Relaxed point defects in SiAsSe (Pnna)

Each is one defect in a periodic cell, named by the atoms that it adds and removes. Nearby atoms may have rearranged, and its site needn't be the most stable one. Unless it was free, the lattice is the bulk crystal's, which may come from another functional.

One Se vacancy (As16Se15Si16), relaxed in r2SCAN+rVV10:
47
Lattice="9.8965 0 0 0 9.8975 0 0 0 12.0344" pbc="T T T"
Se 7.147 3.542 1.405
Se 5.233 6.434 1.398
Se 0.396 6.49 1.411
Se 2.13 3.395 1.461
As 4.503 0.855 1.643
As 9.515 0.975 1.561
As 2.78 8.933 1.601
As 7.789 9.051 1.571
Si 1.243 4.947 2.874
Si 6.244 5.03 2.883
Si 8.434 2.539 3.008
Si 3.934 7.401 3.014
Si 9.177 7.732 3.02
Si 6.175 0.004 3.137
Si 3.371 2.354 3.106
Si 1.011 9.66 3.11
As 4.574 4.043 4.439
As 9.521 4.14 4.432
As 2.837 5.826 4.416
As 7.915 6.032 4.421
Se 1.974 1.255 4.634
Se 7.1 1.526 4.589
Se 5.288 8.379 4.592
Se 4.626 1.499 7.406
Se 9.572 1.516 7.448
Se 2.77 8.373 7.392
Se 7.776 8.386 7.403
As 0.384 5.803 7.642
As 5.338 5.808 7.626
As 2.131 4.048 7.669
As 7.084 4.054 7.66
Si 3.699 9.88 8.839
Si 8.658 9.893 8.877
Si 5.944 2.463 9.021
Si 1.479 7.407 9.024
Si 6.442 7.411 9.001
Si 1.011 2.467 9.054
Si 8.678 4.945 9.21
Si 3.736 4.951 9.2
As 2.129 0.874 10.431
As 7.043 0.879 10.422
As 0.366 8.992 10.419
As 5.3 8.981 10.388
Se 4.648 3.441 10.648
Se 2.811 6.459 10.641
Se 7.748 6.463 10.64
Se 9.596 3.446 10.667

One Se vacancy (As16Se15Si16, charge +2), loosely relaxed in r2SCAN+rVV10:
47
Lattice="9.8965 0 0 0 9.8975 0 0 0 12.0344" pbc="T T T"
Se 2.178 3.488 1.361
Se 0.337 6.575 1.366
As 2.983 9.054 1.447
Se 7.055 3.457 1.463
Se 5.394 6.502 1.462
As 7.645 9.073 1.523
As 9.469 0.932 1.557
As 4.66 1.015 1.645
Si 8.44 7.134 2.568
Si 1.41 0.244 2.808
Si 1.214 4.978 2.794
Si 3.437 2.537 3.045
Si 8.42 2.501 3.042
Si 6.148 4.929 2.97
Si 3.977 7.503 3.006
Si 6.166 0.052 3.242
As 2.748 5.955 4.334
As 9.57 4.099 4.396
As 4.453 4.163 4.522
As 7.838 5.863 4.451
Se 2.021 1.483 4.577
Se 7.191 1.486 4.683
Se 5.219 8.453 4.666
Se 4.647 1.455 7.43
Se 2.765 8.348 7.406
Se 7.768 8.353 7.412
Se 9.587 1.495 7.47
As 2.143 4.018 7.698
As 7.098 4.019 7.698
As 0.39 5.762 7.672
As 5.347 5.762 7.651
Si 3.704 9.843 8.856
Si 8.671 9.854 8.88
Si 5.96 2.42 9.046
Si 1.486 7.373 9.039
Si 6.448 7.375 9.012
Si 1.019 2.439 9.081
Si 3.748 4.913 9.227
Si 8.691 4.907 9.244
As 2.13 0.836 10.441
As 7.069 0.839 10.441
As 5.315 8.949 10.395
As 0.368 8.956 10.426
Se 4.668 3.405 10.668
Se 9.607 3.41 10.705
Se 2.831 6.438 10.657
Se 7.752 6.434 10.655

One Se vacancy (As16Se15Si16, charge -2), relaxed in r2SCAN+rVV10:
47
Lattice="9.8965 0 0 0 9.8975 0 0 0 12.0344" pbc="T T T"
Se 5.244 6.359 1.437
As 9.555 1.103 1.494
Se 2.076 3.528 1.477
Se 7.091 3.496 1.451
As 2.914 9.059 1.488
As 4.598 0.999 1.627
Se 0.265 6.673 1.661
As 7.932 9.048 1.729
Si 1.165 5.059 2.94
Si 1.125 9.761 2.918
Si 8.469 2.557 3.022
Si 6.189 4.93 2.994
Si 3.952 7.471 2.952
Si 6.234 0.063 3.104
Si 3.349 2.451 3.077
Si 9.366 8.066 3.516
As 2.809 5.937 4.399
As 4.443 4.071 4.468
As 9.477 4.137 4.468
As 7.738 5.858 4.472
Se 5.309 8.444 4.544
Se 2.038 1.279 4.55
Se 7.125 1.558 4.605
Se 4.624 1.445 7.397
Se 9.57 1.435 7.39
Se 2.777 8.333 7.37
Se 7.783 8.312 7.354
As 2.131 3.981 7.64
As 7.055 4.005 7.55
As 0.401 5.758 7.567
As 5.306 5.763 7.581
Si 3.699 9.831 8.832
Si 8.648 9.824 8.839
Si 0.983 2.403 9.006
Si 5.964 2.417 9.004
Si 1.472 7.356 8.989
Si 6.433 7.359 8.956
Si 8.653 4.901 9.096
Si 3.724 4.897 9.174
As 2.103 0.823 10.402
As 7.056 0.808 10.413
As 0.345 8.928 10.397
As 5.304 8.919 10.372
Se 4.649 3.398 10.626
Se 9.531 3.395 10.582
Se 2.777 6.399 10.623
Se 7.733 6.378 10.582

One Se vacancy (As16Se15Si16, charge -1, atomic moments summing to 0.5 μB), loosely relaxed in r2SCAN+rVV10:
47
Lattice="9.8965 0 0 0 9.8975 0 0 0 12.0344" pbc="T T T"
Se 2.104 3.439 1.448
Se 7.102 3.472 1.404
Se 5.225 6.378 1.391
As 9.539 0.983 1.549
Se 0.331 6.567 1.514
As 2.854 8.992 1.537
As 4.567 0.923 1.632
As 7.846 8.994 1.671
Si 6.193 4.947 2.897
Si 1.206 4.987 2.879
Si 8.452 2.526 2.997
Si 3.937 7.418 2.967
Si 1.096 9.676 3.03
Si 6.201 0.012 3.122
Si 3.371 2.401 3.077
Si 9.234 7.806 3.285
As 4.519 4.041 4.449
As 9.494 4.133 4.421
As 2.821 5.857 4.39
As 7.802 5.928 4.39
Se 2.03 1.268 4.58
Se 7.123 1.523 4.589
Se 5.287 8.388 4.561
Se 4.627 1.495 7.414
Se 9.576 1.509 7.439
Se 2.77 8.372 7.393
Se 7.782 8.372 7.397
As 7.077 4.047 7.648
As 0.382 5.802 7.624
As 5.332 5.804 7.616
As 2.128 4.046 7.667
Si 3.698 9.876 8.845
Si 8.658 9.886 8.871
Si 5.946 2.46 9.03
Si 1.474 7.402 9.021
Si 6.444 7.403 8.997
Si 1.007 2.463 9.052
Si 8.674 4.943 9.195
Si 3.733 4.951 9.199
As 2.127 0.875 10.437
As 7.049 0.868 10.427
As 0.365 8.99 10.419
As 5.303 8.972 10.391
Se 2.801 6.455 10.644
Se 7.745 6.45 10.637
Se 4.642 3.441 10.651
Se 9.585 3.443 10.659

One Se vacancy (As16Se15Si16, charge +2), relaxed in HSE06:
47
Lattice="9.8965 0 0 0 9.8975 0 0 0 12.0344" pbc="T T T"
Se 2.157 3.463 1.377
Se 0.349 6.584 1.408
Se 7.037 3.439 1.476
Se 5.399 6.504 1.462
As 2.986 9.061 1.477
As 7.634 9.077 1.532
As 9.448 0.919 1.582
As 4.647 1.013 1.66
Si 8.445 7.14 2.573
Si 1.418 0.287 2.812
Si 1.219 4.966 2.804
Si 3.432 2.545 3.05
Si 6.139 4.928 2.955
Si 4.003 7.499 3.005
Si 8.398 2.497 3.053
Si 6.157 0.049 3.247
As 2.77 5.948 4.317
As 9.554 4.104 4.384
As 7.828 5.853 4.435
As 4.458 4.164 4.509
Se 2.028 1.5 4.584
Se 7.159 1.494 4.682
Se 5.231 8.444 4.668
Se 4.637 1.471 7.439
Se 2.783 8.349 7.413
Se 7.789 8.342 7.419
Se 9.587 1.502 7.473
As 2.13 4.022 7.708
As 7.09 4.025 7.702
As 0.394 5.761 7.69
As 5.351 5.759 7.67
Si 3.713 9.846 8.853
Si 8.678 9.853 8.869
Si 5.955 2.425 9.044
Si 1.498 7.38 9.03
Si 6.459 7.379 9.007
Si 1.016 2.436 9.08
Si 3.743 4.908 9.224
Si 8.69 4.897 9.242
As 2.13 0.826 10.423
As 7.063 0.826 10.408
As 0.378 8.965 10.406
As 5.323 8.952 10.38
Se 7.769 6.443 10.633
Se 2.845 6.452 10.634
Se 4.654 3.395 10.653
Se 9.597 3.394 10.691

One Se vacancy (As16Se15Si16), relaxed in HSE06:
47
Lattice="9.8965 0 0 0 9.8975 0 0 0 12.0344" pbc="T T T"
Se 7.127 3.533 1.431
Se 5.255 6.443 1.411
Se 0.411 6.514 1.427
Se 2.113 3.382 1.482
As 9.495 0.978 1.57
As 2.786 8.942 1.626
As 7.786 9.071 1.587
As 4.49 0.85 1.679
Si 1.25 4.96 2.868
Si 6.245 5.036 2.897
Si 8.417 2.534 3.019
Si 3.945 7.398 3.01
Si 9.177 7.744 3.013
Si 3.354 2.358 3.12
Si 1.001 9.669 3.1
Si 6.173 0.005 3.152
As 4.567 4.048 4.425
As 9.517 4.15 4.402
As 2.851 5.821 4.402
As 7.935 6.038 4.404
Se 1.963 1.245 4.626
Se 7.079 1.535 4.59
Se 5.296 8.363 4.583
Se 4.616 1.513 7.416
Se 2.785 8.37 7.398
Se 7.794 8.373 7.412
Se 9.563 1.525 7.456
As 5.344 5.797 7.646
As 2.119 4.052 7.679
As 7.076 4.051 7.669
As 0.385 5.797 7.659
Si 3.705 9.882 8.832
Si 8.663 9.89 8.869
Si 5.939 2.46 9.023
Si 1.492 7.407 9.015
Si 6.455 7.408 8.997
Si 1.001 2.467 9.054
Si 3.733 4.943 9.199
Si 8.675 4.934 9.21
As 2.123 0.863 10.407
As 7.041 0.865 10.4
As 0.375 8.995 10.396
As 5.31 8.983 10.366
Se 4.636 3.428 10.634
Se 2.829 6.471 10.619
Se 7.767 6.472 10.621
Se 9.582 3.43 10.658

One Se vacancy (As16Se15Si16, charge -1, atomic moments summing to 0.4 μB), relaxed in HSE06:
47
Lattice="9.8965 0 0 0 9.8975 0 0 0 12.0344" pbc="T T T"
Se 7.076 3.453 1.432
Se 5.235 6.382 1.404
Se 2.087 3.43 1.476
Se 0.344 6.6 1.53
As 9.515 0.99 1.555
As 2.862 9.018 1.558
As 4.571 0.915 1.66
As 7.862 9.01 1.692
Si 1.201 5.003 2.874
Si 6.194 4.952 2.906
Si 8.432 2.518 3.014
Si 3.947 7.427 2.959
Si 1.086 9.695 3.023
Si 6.214 0.016 3.141
Si 3.359 2.395 3.082
Si 9.252 7.819 3.296
As 4.503 4.048 4.418
As 9.485 4.137 4.399
As 2.833 5.86 4.365
As 7.814 5.926 4.375
Se 2.024 1.262 4.573
Se 7.105 1.533 4.605
Se 5.288 8.384 4.554
Se 4.616 1.508 7.423
Se 9.566 1.515 7.444
Se 2.788 8.367 7.399
Se 7.797 8.359 7.404
As 0.385 5.793 7.648
As 5.339 5.791 7.638
As 2.119 4.048 7.675
As 7.068 4.042 7.657
Si 3.705 9.876 8.838
Si 8.661 9.882 8.861
Si 0.996 2.461 9.048
Si 5.939 2.456 9.031
Si 1.49 7.402 9.013
Si 6.458 7.398 8.992
Si 3.73 4.941 9.2
Si 8.669 4.93 9.196
As 2.116 0.858 10.408
As 7.045 0.855 10.404
As 0.37 8.989 10.397
As 5.315 8.972 10.368
Se 4.626 3.422 10.638
Se 9.57 3.424 10.646
Se 2.819 6.465 10.624
Se 7.768 6.461 10.619

One Se vacancy (As16Se15Si16, charge -2), relaxed in HSE06:
47
Lattice="9.8965 0 0 0 9.8975 0 0 0 12.0344" pbc="T T T"
Se 5.239 6.355 1.445
As 9.519 1.109 1.5
Se 2.059 3.517 1.489
Se 7.052 3.471 1.462
As 2.935 9.079 1.495
As 4.608 0.994 1.65
Se 0.299 6.713 1.671
As 7.968 9.047 1.785
Si 1.164 5.075 2.928
Si 3.953 7.471 2.945
Si 1.124 9.777 2.885
Si 8.446 2.562 3.026
Si 6.181 4.925 2.993
Si 6.247 0.06 3.125
Si 3.336 2.45 3.068
Si 9.434 8.067 3.547
As 4.43 4.069 4.432
As 9.465 4.149 4.437
As 7.728 5.848 4.445
As 2.82 5.93 4.38
Se 2.03 1.27 4.518
Se 5.29 8.445 4.536
Se 7.11 1.573 4.609
Se 4.61 1.462 7.413
Se 9.56 1.451 7.399
Se 2.789 8.325 7.381
Se 7.801 8.297 7.364
As 2.114 3.992 7.65
As 7.045 3.998 7.578
As 0.394 5.75 7.598
As 5.318 5.75 7.596
Si 3.7 9.831 8.828
Si 8.653 9.825 8.828
Si 0.975 2.405 9.01
Si 5.946 2.421 9.012
Si 1.485 7.355 8.988
Si 6.45 7.352 8.954
Si 8.65 4.885 9.121
Si 3.723 4.892 9.176
As 5.314 8.92 10.349
As 2.096 0.812 10.385
As 7.045 0.803 10.382
As 0.355 8.936 10.375
Se 4.622 3.38 10.62
Se 9.527 3.375 10.585
Se 2.802 6.412 10.606
Se 7.756 6.396 10.575
